Relaxed crystal structures

(CS2)(S12) (R-3m), relaxed in HSE06+D3:
{"group": "R-3m", "cell": {"a": 10.632, "c": 11.389}, "sites": [["C", "3a", 0, 0, 0], ["S", "6c", 0, 0, 0.1359], ["S", "18g", 0.3073, 0, 0.5], ["S", "18h", 0.1284, 0.8716, 0.6]]}

ZnCN2 (I-42d), relaxed in HSE06+D3:
{"group": "I-42d", "cell": {"a": 8.766, "c": 5.415}, "sites": [["Zn", "8d", 0.046, 0.25, 0.125], ["C", "8d", 0.5681, 0.25, 0.125], ["N", "16e", 0.072, 0.6914, 0.4213]]}

Ca2(CN2)F2 (P-3m1), relaxed in HSE06+D3:
{"group": "P-3m1", "cell": {"a": 3.73, "c": 8.117}, "sites": [["Ca", "2d", "1/3", "2/3", 0.3007], ["C", "1a", 0, 0, 0], ["N", "2c", 0, 0, 0.1506], ["F", "2d", "1/3", "2/3", 0.5955]]}

Al2(CN2)3 (R-3c), relaxed in HSE06+D3:
{"group": "R-3c", "cell": {"a": 5.389, "c": 27.359}, "sites": [["Al", "12c", 0, 0, 0.1653], ["C", "18e", 0.3142, 0, 0.25], ["N", "36f", 0.0011, 0.3859, 0.5399]]}

Lu2CI2 (R-3m), relaxed in HSE06+D3:
{"group": "R-3m", "cell": {"a": 3.727, "c": 30.17}, "sites": [["Lu", "6c", 0, 0, 0.3748], ["C", "3a", 0, 0, 0], ["I", "6c", 0, 0, 0.2219]]}

Ga3SiCN3 (P3m1), relaxed in HSE06+D3:
{"group": "P3m1", "cell": {"a": 3.124, "c": 10.228}, "sites": [["C", "1a", 0, 0, 0], ["Si", "1b", "1/3", "2/3", 0.0514], ["N", "1b", "1/3", "2/3", 0.2275], ["Ga", "1a", 0, 0, 0.2941], ["N", "1a", 0, 0, 0.4807], ["Ga", "1b", "1/3", "2/3", 0.5476], ["N", "1b", "1/3", "2/3", 0.7342], ["Ga", "1a", 0, 0, 0.8025]]}

Ga3SiCN3 (P3m1), no spin, relaxed in HSE06+D3:
{"group": "P3m1", "cell": {"a": 3.126, "c": 20.465}, "sites": [["C", "1a", 0, 0, 0], ["Si", "1b", "1/3", "2/3", 0.0259], ["C", "1b", "1/3", "2/3", 0.1206], ["Si", "1a", 0, 0, 0.1463], ["N", "1a", 0, 0, 0.2345], ["Ga", "1b", "1/3", "2/3", 0.2675], ["N", "1b", "1/3", "2/3", 0.3609], ["Ga", "1a", 0, 0, 0.3941], ["N", "1a", 0, 0, 0.4876], ["Ga", "1b", "1/3", "2/3", 0.5207], ["N", "1b", "1/3", "2/3", 0.6141], ["Ga", "1a", 0, 0, 0.6473], ["N", "1a", 0, 0, 0.7407], ["Ga", "1b", "1/3", "2/3", 0.7739], ["N", "1b", "1/3", "2/3", 0.8673], ["Ga", "1a", 0, 0, 0.9011]]}
